Relaxed crystal structures

NbNiSi2 (Pnma), relaxed in r2SCAN:
{"group": "Pnma", "cell": {"a": 4.756, "b": 3.52, "c": 13.679}, "sites": [["Nb", "4c", 0.1641, 0.25, 0.1171], ["Ni", "4c", 0.3265, 0.25, 0.8905], ["Si", "4c", 0.0795, 0.25, 0.7499], ["Si", "4c", 0.6757, 0.25, 0.0142]]}

CaNi6Si4 (P-6m2), relaxed in r2SCAN:
{"group": "P-6m2", "cell": {"a": 6.578, "c": 3.66}, "sites": [["Ca", "1a", 0, 0, 0], ["Ni", "3j", 0.5349, 0.4651, 0], ["Ni", "3k", 0.2057, 0.7943, 0.5], ["Si", "1c", "1/3", "2/3", 0], ["Si", "3k", 0.8032, 0.1968, 0.5]]}
